Relaxed structures: Ti3Te5

In Ti3Te5, one Te atom in 20 (site 4 of 5) was replaced by P or S. All runs used one cell of 32 atoms, in which the atoms and the lattice relaxed.

Ti3Te5 (P-1), relaxed in r2SCAN:
{"group": "P-1", "cell": {"a": 6.739, "b": 7.543, "c": 9.316, "alpha": 106.12, "beta": 111.02, "gamma": 90.29}, "sites": [["Te", "2i", 0.0207, 0.9338, 0.6959], ["Te", "2i", 0.1826, 0.4468, 0.7007], ["Te", "2i", 0.2228, 0.3535, 0.1118], ["Te", "2i", 0.3879, 0.8567, 0.0932], ["Te", "2i", 0.4122, 0.745, 0.4993], ["Ti", "1a", 0, 0, 0], ["Ti", "1e", 0.5, 0.5, 0], ["Ti", "2i", 0.0941, 0.7168, 0.1973], ["Ti", "2i", 0.3142, 0.1019, 0.6003]]}

Ti3Te5 (P-1), relaxed in PBEsol:
{"group": "P-1", "cell": {"a": 6.571, "b": 7.376, "c": 9.102, "alpha": 106.3, "beta": 110.97, "gamma": 90.27}, "sites": [["Te", "2i", 0.0236, 0.9252, 0.6962], ["Te", "2i", 0.179, 0.4545, 0.6965], ["Te", "2i", 0.2248, 0.3534, 0.1159], ["Te", "2i", 0.3917, 0.8615, 0.0914], ["Te", "2i", 0.4171, 0.7392, 0.5057], ["Ti", "1a", 0, 0, 0], ["Ti", "1e", 0.5, 0.5, 0], ["Ti", "2i", 0.0979, 0.7187, 0.2018], ["Ti", "2i", 0.3108, 0.1012, 0.5994]]}

Ti3Te5 (P-1), relaxed in HSE03:
{"group": "P-1", "cell": {"a": 6.688, "b": 7.487, "c": 9.248, "alpha": 106.22, "beta": 110.99, "gamma": 90.34}, "sites": [["Te", "2i", 0.0214, 0.9305, 0.6951], ["Te", "2i", 0.1815, 0.4466, 0.7009], ["Te", "2i", 0.2243, 0.3549, 0.114], ["Te", "2i", 0.3898, 0.8585, 0.0917], ["Te", "2i", 0.4113, 0.744, 0.4984], ["Ti", "1a", 0, 0, 0], ["Ti", "1e", 0.5, 0.5, 0], ["Ti", "2i", 0.0931, 0.7206, 0.195], ["Ti", "2i", 0.315, 0.1019, 0.6008]]}

Ti3Te5 (P-1), relaxed in HSE06:
{"group": "P-1", "cell": {"a": 6.686, "b": 7.482, "c": 9.242, "alpha": 106.22, "beta": 111.0, "gamma": 90.35}, "sites": [["Te", "2i", 0.0214, 0.9303, 0.695], ["Te", "2i", 0.1814, 0.4463, 0.7012], ["Te", "2i", 0.2243, 0.3552, 0.1139], ["Te", "2i", 0.3899, 0.8586, 0.0916], ["Te", "2i", 0.4112, 0.7443, 0.4982], ["Ti", "1a", 0, 0, 0], ["Ti", "1e", 0.5, 0.5, 0], ["Ti", "2i", 0.0928, 0.7215, 0.1946], ["Ti", "2i", 0.3152, 0.1021, 0.6009]]}

P substituting for Te (site 4 of 5) in Ti3Te5 (P-1), 1 in 20, relaxed in r2SCAN:
32
Lattice="-3.3397 2.5431 -8.2466 6.6966 7.5683 -0.0116 6.6792 -7.4658 -0.0487" pbc="T T T"
Ti 6.553 -0.969 -8.185
Ti 3.506 2.481 -8.223
Te -1.052 1.242 -7.494
Te 4.466 -2.588 -7.351
P 5.471 1.127 -7.43
Te 4.504 4.953 -7.351
Ti 3.425 -0.051 -6.669
Ti 3.32 7.473 -6.64
Te 1.16 -1.55 -5.802
Te 7.822 -1.505 -5.817
Te 2.209 2.281 -5.766
Te 8.821 2.347 -5.817
Ti 6.477 0.812 -5.2
Ti -0.078 0.769 -4.963
Te 5.587 -4.259 -4.178
Te 5.593 3.247 -4.173
Te 4.444 -0.613 -4.127
Te 4.458 6.92 -4.139
Ti 10.129 1.884 -3.367
Ti 3.466 1.827 -3.293
Te 7.842 0.363 -2.585
Te 1.181 0.296 -2.506
Te 2.211 4.164 -2.458
Te 8.906 4.231 -2.528
Ti 6.709 -4.818 -1.664
Ti 6.764 2.707 -1.67
Te 5.572 -2.31 -0.953
Te 5.523 5.206 -0.928
Te 4.469 1.426 -0.756
Te 11.079 1.401 -0.832
Ti 3.352 -3.728 -0.028
Ti 6.688 7.563 -0.016

P substituting for Te (site 4 of 5) in Ti3Te5 (P-1), 1 in 20, relaxed in PBEsol:
32
Lattice="-3.2544 2.5016 -8.0581 6.5242 7.4038 -0.0235 6.5068 -7.303 -0.0343" pbc="T T T"
Ti 3.411 2.477 -8.058
Ti 6.399 -0.955 -7.985
P 5.359 1.159 -7.27
Te -0.99 1.271 -7.337
Te 4.348 -2.535 -7.136
Te 4.396 4.848 -7.144
Ti 3.337 -0.031 -6.484
Ti 3.245 7.317 -6.473
Te 8.571 2.359 -5.687
Te 1.14 -1.568 -5.634
Te 7.639 -1.54 -5.639
Te 2.138 2.308 -5.643
Ti 6.338 0.793 -5.041
Ti -0.055 0.773 -4.841
Te 5.435 -4.097 -4.121
Te 5.439 3.236 -4.126
Te 4.334 -0.655 -3.979
Te 4.356 6.721 -4.006
Ti 9.856 1.85 -3.302
Ti 3.347 1.785 -3.231
Te 7.65 0.298 -2.54
Te 8.666 4.208 -2.514
Te 1.162 0.232 -2.444
Te 2.148 4.139 -2.434
Ti 6.579 2.655 -1.655
Ti 6.52 -4.711 -1.639
Te 5.426 -2.236 -0.962
Te 5.376 5.101 -0.952
Te 10.754 1.327 -0.799
Te 4.318 1.357 -0.718
Ti 13.017 0.093 -0.061
Ti 3.271 -3.644 -0.034

P substituting for Te (site 4 of 5) in Ti3Te5 (P-1), 1 in 20, relaxed in HSE03:
32
Lattice="-3.3218 2.535 -8.1869 6.6465 7.5096 -0.0164 6.6408 -7.4181 -0.0399" pbc="T T T"
Ti 3.479 2.462 -8.158
Ti 6.504 -0.962 -8.121
Te -1.027 1.26 -7.453
P 5.447 1.134 -7.389
Te 4.439 -2.569 -7.271
Te 4.469 4.93 -7.281
Ti 3.397 -0.025 -6.637
Ti 3.297 7.463 -6.61
Te 1.154 -1.539 -5.756
Te 7.774 -1.489 -5.771
Te 8.75 2.348 -5.763
Te 2.181 2.282 -5.717
Ti 6.424 0.807 -5.163
Ti -0.088 0.764 -4.933
Te 5.558 -4.224 -4.132
Te 4.409 -0.617 -4.099
Te 5.554 3.233 -4.134
Te 4.416 6.866 -4.116
Ti 3.445 1.811 -3.266
Ti 10.069 1.87 -3.332
Te 7.793 0.349 -2.58
Te 1.178 0.272 -2.494
Te 8.841 4.203 -2.513
Te 2.186 4.13 -2.444
Ti 6.671 -4.824 -1.628
Ti 6.726 2.666 -1.641
Te 5.534 -2.303 -0.962
Te 5.48 5.16 -0.939
Te 10.989 1.365 -0.81
Te 4.43 1.404 -0.74
Ti 3.331 -3.703 -0.022
Ti 6.64 7.499 -0.016

P substituting for Te (site 4 of 5) in Ti3Te5 (P-1), 1 in 20, relaxed in HSE06:
32
Lattice="-3.3241 2.5361 -8.183 6.6436 7.5038 -0.0162 6.6438 -7.4176 -0.0382" pbc="T T T"
Ti 0.006 -1.166 -8.201
Ti 3.476 2.456 -8.151
Ti 3.314 10.027 -8.198
Ti 6.501 -0.962 -8.117
Te -1.027 1.263 -7.452
P 5.447 1.133 -7.387
Te 4.438 -2.566 -7.267
Te 4.463 4.929 -7.277
Ti 3.395 -0.021 -6.638
Ti 3.293 7.47 -6.608
Te 1.153 -1.538 -5.754
Te 7.772 -1.484 -5.769
Te 8.749 2.346 -5.755
Te 2.178 2.277 -5.712
Ti 6.419 0.806 -5.162
Ti -0.094 0.759 -4.937
Te 5.561 -4.227 -4.126
Te 4.408 -0.615 -4.099
Te 5.553 3.229 -4.127
Te 4.41 6.866 -4.115
Ti 3.449 1.809 -3.264
Ti 10.073 1.869 -3.322
Te 7.793 0.35 -2.578
Te 1.177 0.269 -2.495
Te 8.838 4.197 -2.508
Te 2.184 4.123 -2.443
Ti 6.676 -4.835 -1.626
Ti 6.728 2.659 -1.636
Te 5.535 -2.308 -0.961
Te 5.479 5.153 -0.937
Te 10.989 1.36 -0.804
Te 4.429 1.402 -0.739

S substituting for Te (site 4 of 5) in Ti3Te5 (P-1), 1 in 20, relaxed in r2SCAN:
32
Lattice="-3.3292 2.5463 -8.2436 6.6863 7.5712 -0.0177 6.6617 -7.4625 -0.0462" pbc="T T T"
Ti 6.545 -0.985 -8.183
Ti 3.493 2.498 -8.227
Te -1.046 1.249 -7.49
S 5.461 1.113 -7.411
Te 4.505 4.961 -7.353
Te 4.457 -2.584 -7.34
Ti 3.403 -0.036 -6.667
Ti 3.316 7.48 -6.643
Te 1.164 -1.544 -5.8
Te 7.805 -1.501 -5.813
Te 2.208 2.305 -5.77
Te 8.799 2.356 -5.816
Ti 6.461 0.808 -5.181
Ti -0.062 0.779 -4.962
Te 5.579 -4.251 -4.176
Te 5.58 3.249 -4.176
Te 4.433 -0.616 -4.125
Te 4.459 6.926 -4.145
Ti 10.116 1.892 -3.379
Ti 3.453 1.825 -3.302
Te 7.826 0.363 -2.591
Te 1.178 0.296 -2.502
Te 2.213 4.171 -2.46
Te 8.887 4.235 -2.533
Ti 6.705 -4.804 -1.656
Ti 6.747 2.709 -1.675
Te 5.563 -2.295 -0.961
Te 5.51 5.204 -0.935
Te 4.457 1.423 -0.755
Te 11.062 1.417 -0.843
Ti 13.332 0.094 -0.065
Ti 3.353 -3.719 -0.03

S substituting for Te (site 4 of 5) in Ti3Te5 (P-1), 1 in 20, relaxed in PBEsol:
32
Lattice="-3.2443 2.4991 -8.0586 6.516 7.4095 -0.0241 6.4896 -7.3009 -0.0371" pbc="T T T"
Ti 3.415 2.487 -8.065
Ti 9.737 2.586 -8.116
Ti 6.368 -0.961 -7.987
S 5.335 1.134 -7.253
Te -0.983 1.272 -7.335
Te 4.336 -2.544 -7.132
Te 4.395 4.858 -7.15
Ti 3.314 -0.03 -6.482
Ti 3.245 7.324 -6.47
Te 2.137 2.327 -5.655
Te 8.552 2.362 -5.68
Te 1.14 -1.575 -5.631
Te 7.617 -1.531 -5.645
Ti 6.302 0.791 -5.042
Ti -0.028 0.777 -4.843
Te 5.435 -4.09 -4.125
Te 5.426 3.24 -4.128
Te 4.32 -0.664 -3.978
Te 4.362 6.729 -4.008
Ti 9.858 1.861 -3.312
Ti 3.333 1.778 -3.244
Te 7.639 0.303 -2.553
Te 8.654 4.209 -2.512
Te 1.161 0.228 -2.437
Te 2.153 4.145 -2.443
Ti 6.565 2.652 -1.664
Ti 6.521 -4.699 -1.635
Te 5.42 -2.219 -0.972
Te 5.365 5.093 -0.952
Te 10.744 1.35 -0.81
Te 4.309 1.358 -0.722
Ti 3.28 -3.632 -0.031

S substituting for Te (site 4 of 5) in Ti3Te5 (P-1), 1 in 20, relaxed in HSE03:
32
Lattice="-3.3124 2.5437 -8.182 6.6342 7.5149 -0.0253 6.6226 -7.4182 -0.0322" pbc="T T T"
Ti 3.468 2.471 -8.153
Ti 9.929 2.624 -8.237
Ti 6.507 -0.973 -8.1
S 5.424 1.12 -7.367
Te -1.025 1.275 -7.446
Te 4.429 -2.559 -7.253
Te 4.463 4.944 -7.288
Ti 3.369 -0.002 -6.624
Ti 3.288 7.47 -6.622
Te 7.761 -1.494 -5.757
Te 8.725 2.358 -5.762
Te 1.153 -1.527 -5.75
Te 2.18 2.314 -5.716
Ti 6.413 0.792 -5.154
Ti -0.077 0.778 -4.929
Te 5.547 -4.215 -4.126
Te 4.397 -0.615 -4.094
Te 5.539 3.23 -4.141
Te 4.413 6.878 -4.123
Ti 3.431 1.815 -3.265
Ti 10.049 1.877 -3.346
Te 7.773 0.348 -2.584
Te 1.175 0.277 -2.489
Te 8.821 4.21 -2.518
Te 2.187 4.14 -2.438
Ti 6.708 2.67 -1.657
Ti 6.67 -4.806 -1.615
Te 5.524 -2.292 -0.965
Te 5.464 5.165 -0.952
Te 10.97 1.39 -0.823
Te 4.423 1.402 -0.737
Ti 3.322 -3.694 -0.02

S substituting for Te (site 4 of 5) in Ti3Te5 (P-1), 1 in 20, relaxed in HSE06 (doubtful: this method may have relaxed the cell to another structure than the given one):
32
Lattice="-3.3542 2.5399 -8.1826 6.6552 7.4973 -0.0018 6.68 -7.4332 -0.0298" pbc="T T T"
Ti -0.021 -1.164 -8.195
Ti 3.44 2.46 -8.162
Ti 3.294 10.018 -8.174
Ti 6.546 -0.898 -7.949
S 5.375 1.139 -7.406
Te -1.056 1.266 -7.448
Te 4.438 -2.57 -7.25
Te 4.448 4.928 -7.267
Ti 3.348 -0.009 -6.633
Ti 3.272 7.466 -6.586
Te 1.135 -1.536 -5.755
Te 7.832 -1.562 -5.7
Te 2.177 2.277 -5.7
Te 8.764 2.316 -5.725
Ti 6.445 0.702 -5.296
Ti -0.127 0.758 -4.934
Te 5.581 -4.241 -4.116
Te 4.399 -0.618 -4.115
Te 5.576 3.183 -4.136
Te 4.407 6.86 -4.09
Ti 3.492 1.822 -3.257
Ti 10.098 1.856 -3.281
Te 7.817 0.334 -2.576
Te 1.176 0.278 -2.501
Te 8.861 4.183 -2.493
Te 2.208 4.102 -2.385
Ti 6.746 -4.841 -1.632
Ti 6.758 2.621 -1.642
Te 5.552 -2.32 -0.964
Te 5.507 5.143 -0.919
Te 11.043 1.368 -0.78
Te 4.458 1.423 -0.725
